Computed properties of Hf4Ti4NiPd3 (Pm)

This crystal was derived from ScTiNi (Pnma; itself a constructed crystal) by replacing Sc by Hf, then replacing 75% of the Ni by Pd in an ordered pattern.

The geometry is from r2SCAN (our DFT code, 500 eV cutoff) under symmetry constraints. Single-point runs followed with the hybrid HSE06 (our DFT code) and TASK (VASP). Values from PBEsol (our DFT code) follow a separate relaxation.

Computing times, on virtual CPUs of a shared AMD EPYC server
Method | k-points | One run
r2SCAN (our DFT code) | 5×7×4 | 2.8 min on 1 CPU
r2SCAN (GPAW) | 5×7×4 | not given
PBEsol (our DFT code) | 5×7×4 | 1.9 min on 1 CPU
TASK (VASP) | 5×7×4 | not given
r2SCAN+rVV10 (our DFT code) | 5×7×4 | 96 s on 1 CPU
HSE06 (our DFT code) | 5×7×4 | 3.5 min on 8 CPUs
One run is the wall time to compute the 12-atom cell from scratch, at fixed geometry with those k-points, plus any analysis of its bands, orbitals and charges, which differs between methods.

The properties listed below are for a state with no moment on Ni. HSE06 tends to make a metal's bands too wide and its moments too large, so a GGA is often nearer to measurement. TASK is a meta-GGA for band gaps, whose exchange depends strongly on the kinetic energy density, with LDA correlation. The density of states is a broadened average over interpolated bands, and can be 20% or more from the value at the Fermi level itself.

The crystal is monoclinic, Pm (No. 6), with a = 6.444 Å, b = 4.354 Å, c = 7.637 Å, β = 90.2°. Its sites are Hf 1b (0.520, 1/2, 0.328), 1a (0.487, 0, 0.676), 1a (0.986, 0, 0.817), 1b (0.010, 1/2, 0.184); Ti 1b (0.664, 1/2, 0.904), 1a (0.347, 0, 0.079), 1a (0.836, 0, 0.435), 1b (0.143, 1/2, 0.580); Ni 1b (0.776, 1/2, 0.593); Pd 1a (0.226, 0, 0.400), 1a (0.733, 0, 0.099), 1b (0.272, 1/2, 0.905).

Method | Formation energy (eV/atom) | Volume per atom (Å³) | Density of states within 0.4 eV of E_F (states/eV per atom)
r2SCAN | −0.386 | 17.85 | 0.94
HSE06 | n/a | n/a | 0.58
PBEsol | −0.378 | 17.44 | 1.09
TASK | n/a | n/a | 0.80

It has no band gap in r2SCAN, and the states at the Fermi level are mainly Hf d and Ti d. It has none in HSE06 either. The machine-learned potential SevenNet-0 has no result, as it relaxes the crystal to another structure.